Relaxed structures: P6/mmm ZrB2(0001) on Fm-3m Au(111)

7 cells of ZrB2(0001) on 9 of Au(111), with [1-540] along [10-1]; the film is strained by +4.2% and +4.2% in the plane and −1.9% along its normal. The learned potential PET-MAD placed the film on the substrate, for up to three pairs of terminations. DFT then relaxed up to 6 Å on each side of the interface, with the rest of the substrate held and the rest of the film rigid, and the same atoms of each slab alone.

The interface (45 Au, 56 B and 28 Zr atoms), relaxed in r2SCAN+rVV10:
129
Lattice="8.722 0 0 -4.361 7.5535 0 0 0 38.4" pbc="T T F"
Au 0.001 1.676 7.217
Au 2.909 1.676 7.217
Au 5.816 1.676 7.217
Au -1.452 4.194 7.217
Au 1.455 4.194 7.217
Au 4.362 4.194 7.217
Au -2.906 6.712 7.217
Au 0.001 6.712 7.217
Au 2.909 6.712 7.217
Au 1.454 2.514 9.645
Au 4.361 2.514 9.645
Au 7.269 2.514 9.645
Au 0 5.032 9.645
Au 2.907 5.032 9.645
Au 5.815 5.032 9.645
Au -1.454 7.55 9.645
Au 1.454 7.55 9.645
Au 4.361 7.55 9.645
Au 1.454 0.839 12.016
Au 4.361 0.839 12.016
Au 7.268 0.839 12.016
Au 0 3.357 12.016
Au 2.907 3.357 12.016
Au 5.815 3.357 12.016
Au -1.454 5.875 12.016
Au 1.454 5.875 12.016
Au 4.361 5.875 12.016
Au -1.4 4.112 14.288
Au 4.314 4.159 14.305
Au -2.872 6.737 14.292
Au 5.761 1.628 14.406
Au 1.487 4.142 14.425
Au 0.058 6.65 14.393
Au 2.915 6.739 14.383
Au 2.896 1.628 14.475
Au -0.008 1.65 14.477
Au -2.834 4.997 16.469
Au 0.021 4.806 16.821
Au 3 5.248 16.82
Au 7.018 2.48 16.863
Au 4.151 2.688 16.869
Au -1.166 7.374 16.866
Au -3.999 7.512 16.87
Au 5.917 0.006 16.964
Au 1.412 2.47 16.97
Zr 2.076 0.743 19.249
Zr 5.233 1.774 19.25
Zr 2.701 3.916 19.239
Zr -2.894 5.038 19.197
Zr 0.244 6.149 19.242
Zr 3.317 7.187 19.248
Zr -0.37 2.889 19.25
B 3.961 0.362 20.896
B 0.223 1.077 20.896
B 7.082 1.441 20.897
B 3.345 2.155 20.896
B 1.471 2.518 20.911
B 6.457 3.241 20.885
B 4.589 3.599 20.883
B 0.849 4.321 20.894
B -1.026 4.683 20.882
B 3.967 5.389 20.882
B 2.097 5.75 20.893
B -1.646 6.47 20.883
B -3.514 6.83 20.886
B 1.474 7.552 20.91
Zr 2.096 0.716 22.636
Zr 5.21 1.801 22.637
Zr -0.399 2.88 22.637
Zr 2.72 3.956 22.636
Zr -2.889 5.035 22.624
Zr 0.224 6.114 22.636
Zr 3.343 7.191 22.637
B 5.833 0 24.368
B 3.964 0.359 24.368
B 0.226 1.079 24.368
B 7.079 1.438 24.368
B 3.341 2.158 24.368
B 1.472 2.517 24.368
B 6.456 3.237 24.368
B 4.587 3.596 24.368
B 0.849 4.316 24.368
B -1.02 4.675 24.368
B 3.964 5.395 24.368
B 2.095 5.755 24.368
B -1.643 6.474 24.368
B -3.512 6.834 24.368
Zr 2.095 0.719 26.107
Zr 5.21 1.798 26.107
Zr -0.397 2.877 26.107
Zr 2.718 3.956 26.107
Zr -2.889 5.035 26.107
Zr 0.226 6.114 26.107
Zr 3.341 7.193 26.107
B 5.833 -0.001 27.829
B 3.964 0.358 27.829
B 0.226 1.078 27.829
B 7.079 1.438 27.829
B 3.341 2.158 27.829
B 1.472 2.517 27.829
B 6.456 3.237 27.829
B 4.587 3.596 27.829
B 0.849 4.316 27.829
B -1.02 4.675 27.829
B 3.964 5.395 27.829
B 2.095 5.754 27.829
B -1.643 6.474 27.829
B -3.512 6.833 27.829
Zr 2.094 0.717 29.596
Zr 5.209 1.796 29.596
Zr -0.398 2.876 29.596
Zr 2.717 3.955 29.596
Zr -2.89 5.034 29.596
Zr 0.225 6.113 29.596
Zr 3.34 7.192 29.596
B 3.965 0.359 31.151
B 0.225 1.076 31.153
B 7.079 1.438 31.151
B 3.34 2.155 31.153
B 1.472 2.517 31.151
B 6.455 3.234 31.153
B 4.588 3.596 31.151
B 0.848 4.313 31.153
B -1.02 4.676 31.151
B 3.963 5.392 31.153
B 2.095 5.755 31.151
B -1.645 6.471 31.153
B -3.512 6.834 31.151
B 1.471 7.551 31.153

The strained slab of P6/mmm ZrB2(0001) alone (56 B and 28 Zr atoms), relaxed in r2SCAN+rVV10:
84
Lattice="8.722 0 0 -4.361 7.5535 0 0 0 25.6" pbc="T T F"
Zr 2.084 0.718 6.875
Zr 5.199 1.797 6.875
Zr -0.408 2.876 6.875
Zr 2.706 3.955 6.875
Zr -2.901 5.034 6.875
Zr 0.215 6.113 6.875
Zr 3.329 7.192 6.875
B 3.946 0.363 8.518
B 0.221 1.073 8.518
B 7.061 1.442 8.518
B 3.336 2.152 8.519
B 1.454 2.521 8.518
B 6.451 3.231 8.518
B 4.569 3.6 8.518
B 0.844 4.31 8.519
B -1.038 4.679 8.518
B 3.959 5.389 8.518
B 2.077 5.758 8.519
B -1.648 6.468 8.518
B -3.53 6.837 8.518
B 1.467 7.547 8.519
Zr 2.084 0.718 10.265
Zr 5.199 1.797 10.265
Zr -0.408 2.876 10.265
Zr 2.707 3.955 10.265
Zr -2.9 5.034 10.265
Zr 0.215 6.113 10.265
Zr 3.33 7.192 10.265
B 3.953 0.358 12
B 0.215 1.077 12
B 7.068 1.437 12
B 3.33 2.156 12
B 1.461 2.516 12
B 6.445 3.236 12
B 4.576 3.595 12
B 0.838 4.315 12
B -1.031 4.674 12
B 3.953 5.394 12
B 2.084 5.753 12
B -1.654 6.473 12
B -3.523 6.832 12
B 1.461 7.552 12
Zr 2.084 0.718 13.739
Zr 5.199 1.797 13.739
Zr -0.408 2.876 13.739
Zr 2.707 3.955 13.739
Zr -2.9 5.034 13.739
Zr 0.215 6.113 13.739
Zr 3.33 7.192 13.739
B 3.953 0.357 15.461
B 0.215 1.077 15.461
B 7.068 1.436 15.461
B 3.33 2.156 15.461
B 1.461 2.515 15.461
B 6.445 3.235 15.461
B 4.576 3.595 15.461
B 0.838 4.314 15.461
B -1.031 4.674 15.461
B 3.953 5.394 15.461
B 2.084 5.753 15.461
B -1.654 6.473 15.461
B -3.523 6.832 15.461
B 1.461 7.552 15.461
Zr 2.083 0.716 17.229
Zr 5.198 1.795 17.229
Zr -0.409 2.874 17.229
Zr 2.706 3.953 17.229
Zr -2.901 5.032 17.229
Zr 0.214 6.112 17.229
Zr 3.329 7.191 17.229
B 3.953 0.358 18.784
B 0.213 1.075 18.785
B 7.068 1.437 18.784
B 3.328 2.154 18.785
B 1.461 2.516 18.784
B 6.443 3.233 18.785
B 4.576 3.595 18.784
B 0.836 4.312 18.785
B -1.031 4.674 18.784
B 3.951 5.391 18.785
B 2.084 5.753 18.784
B -1.656 6.47 18.785
B -3.523 6.832 18.784
B 1.459 7.549 18.785

The interface (45 Au, 56 B and 28 Zr atoms), relaxed in r2SCAN+rVV10:
129
Lattice="8.722 0 0 -4.361 7.5535 0 0 0 38.4" pbc="T T F"
Au 0.001 1.676 7.356
Au 2.909 1.676 7.356
Au 5.816 1.676 7.356
Au -1.452 4.194 7.356
Au 1.455 4.194 7.356
Au 4.362 4.194 7.356
Au -2.906 6.712 7.356
Au 0.001 6.712 7.356
Au 2.909 6.712 7.356
Au 1.454 2.514 9.784
Au 4.361 2.514 9.784
Au 7.269 2.514 9.784
Au 0 5.032 9.784
Au 2.907 5.032 9.784
Au 5.815 5.032 9.784
Au -1.454 7.55 9.784
Au 1.454 7.55 9.784
Au 4.361 7.55 9.784
Au 1.454 0.839 12.155
Au 4.361 0.839 12.155
Au 7.268 0.839 12.155
Au 0 3.357 12.155
Au 2.907 3.357 12.155
Au 5.815 3.357 12.155
Au -1.454 5.875 12.155
Au 1.454 5.875 12.155
Au 4.361 5.875 12.155
Au 5.832 1.632 14.526
Au -0.037 1.685 14.496
Au 2.884 1.671 14.514
Au -1.448 4.208 14.53
Au 1.456 4.175 14.529
Au 4.398 4.188 14.519
Au -2.875 6.725 14.485
Au 0.035 6.7 14.535
Au 2.936 6.66 14.496
Au 0.029 0.013 16.793
Au 4.357 2.475 16.8
Au 3.061 0.034 16.912
Au 1.338 2.451 16.915
Au 7.131 2.602 16.921
Au 2.944 4.872 16.906
Au -2.894 5.174 16.915
Au 1.609 7.454 16.911
Au 0.034 5.014 16.963
B 8.7 0.01 19.009
B 6.826 0.363 19
B 3.1 1.086 18.993
B 1.218 1.451 18.993
B 6.209 2.174 19.001
B 4.34 2.527 19.014
B 0.615 3.228 18.982
B -1.28 3.583 18.99
B 3.713 4.327 18.999
B 1.871 4.691 18.978
B -1.916 5.404 18.987
B 4.965 5.767 18.991
B 1.238 6.511 18.991
B -0.658 6.865 18.99
Zr -0.023 5.047 20.622
Zr 4.959 0.734 20.678
Zr -0.643 1.805 20.675
Zr 2.472 2.892 20.674
Zr 5.584 3.963 20.677
Zr 3.092 6.13 20.676
Zr -2.517 7.204 20.674
B 8.7 0.013 22.398
B 6.829 0.371 22.396
B 3.093 1.09 22.395
B 1.221 1.451 22.395
B 6.209 2.17 22.396
B 4.336 2.529 22.398
B 0.6 3.255 22.39
B -1.266 3.613 22.39
B 3.715 4.328 22.395
B 1.839 4.689 22.39
B -1.886 5.405 22.39
B 4.96 5.766 22.395
B 1.219 6.482 22.391
B -0.647 6.839 22.39
Zr 4.961 0.731 24.118
Zr -0.646 1.81 24.118
Zr 2.469 2.889 24.118
Zr 5.584 3.968 24.118
Zr -0.023 5.047 24.118
Zr 3.092 6.126 24.118
Zr -2.515 7.205 24.118
B 8.699 0.011 25.857
B 6.83 0.371 25.857
B 3.092 1.091 25.857
B 1.223 1.45 25.857
B 6.207 2.17 25.857
B 4.338 2.529 25.857
B 0.6 3.249 25.857
B -1.269 3.608 25.857
B 3.715 4.328 25.857
B 1.846 4.688 25.857
B -1.892 5.407 25.857
B 4.961 5.767 25.857
B 1.223 6.486 25.857
B -0.646 6.846 25.857
Zr 4.959 0.73 27.574
Zr -0.648 1.809 27.574
Zr 2.467 2.888 27.574
Zr 5.582 3.967 27.574
Zr -0.025 5.046 27.574
Zr 3.09 6.126 27.574
Zr -2.517 7.205 27.574
B 8.696 0.011 29.357
B 6.827 0.369 29.358
B 3.089 1.09 29.357
B 1.22 1.448 29.358
B 6.204 2.169 29.357
B 4.335 2.527 29.358
B 0.597 3.248 29.357
B -1.272 3.606 29.358
B 3.712 4.327 29.357
B 1.843 4.685 29.358
B -1.895 5.406 29.357
B 4.958 5.764 29.358
B 1.22 6.485 29.357
B -0.649 6.843 29.358
Zr 4.959 0.731 31.042
Zr -0.648 1.81 31.042
Zr 2.467 2.889 31.042
Zr 5.582 3.969 31.042
Zr -0.025 5.048 31.042
Zr 3.09 6.127 31.042
Zr -2.517 7.206 31.042

The strained slab of P6/mmm ZrB2(0001) alone (56 B and 28 Zr atoms), relaxed in r2SCAN+rVV10:
84
Lattice="8.722 0 0 -4.361 7.5535 0 0 0 25.6" pbc="T T F"
B 8.69 0.015 6.754
B 6.814 0.384 6.755
B 3.082 1.094 6.755
B 1.208 1.462 6.754
B 6.196 2.172 6.754
B 4.323 2.542 6.754
B 0.589 3.253 6.754
B -1.283 3.621 6.755
B 3.705 4.332 6.755
B 1.83 4.7 6.755
B -1.901 5.41 6.755
B 4.946 5.779 6.754
B 1.212 6.49 6.754
B -0.661 6.858 6.755
Zr 4.948 0.739 8.339
Zr -0.659 1.818 8.338
Zr 2.456 2.897 8.338
Zr 5.572 3.976 8.338
Zr -0.036 5.055 8.34
Zr 3.079 6.135 8.338
Zr -2.527 7.213 8.339
B 8.689 0.019 10.122
B 6.815 0.38 10.122
B 3.082 1.098 10.122
B 1.208 1.459 10.122
B 6.197 2.177 10.122
B 4.323 2.538 10.122
B 0.59 3.256 10.122
B -1.284 3.617 10.122
B 3.705 4.335 10.122
B 1.831 4.696 10.122
B -1.902 5.414 10.122
B 4.946 5.775 10.122
B 1.213 6.493 10.122
B -0.661 6.854 10.122
Zr 4.948 0.739 11.861
Zr -0.659 1.818 11.861
Zr 2.456 2.897 11.861
Zr 5.571 3.976 11.861
Zr -0.036 5.055 11.861
Zr 3.079 6.134 11.861
Zr -2.528 7.213 11.861
B 8.686 0.02 13.6
B 6.817 0.379 13.6
B 3.079 1.099 13.6
B 1.21 1.458 13.6
B 6.194 2.178 13.6
B 4.325 2.538 13.6
B 0.587 3.257 13.6
B -1.282 3.617 13.6
B 3.702 4.336 13.6
B 1.833 4.696 13.6
B -1.905 5.415 13.6
B 4.948 5.775 13.6
B 1.21 6.494 13.6
B -0.659 6.854 13.6
Zr 4.946 0.738 15.317
Zr -0.661 1.817 15.317
Zr 2.454 2.896 15.317
Zr 5.569 3.975 15.317
Zr -0.038 5.055 15.317
Zr 3.077 6.134 15.317
Zr -2.53 7.213 15.317
B 8.684 0.019 17.1
B 6.815 0.377 17.101
B 3.077 1.098 17.1
B 1.208 1.456 17.101
B 6.192 2.177 17.1
B 4.322 2.535 17.101
B 0.585 3.256 17.1
B -1.285 3.614 17.101
B 3.7 4.335 17.1
B 1.83 4.693 17.101
B -1.907 5.414 17.1
B 4.946 5.772 17.101
B 1.208 6.493 17.1
B -0.662 6.851 17.101
Zr 4.946 0.74 18.786
Zr -0.661 1.818 18.786
Zr 2.454 2.898 18.786
Zr 5.569 3.977 18.786
Zr -0.038 5.056 18.786
Zr 3.077 6.135 18.786
Zr -2.53 7.214 18.786
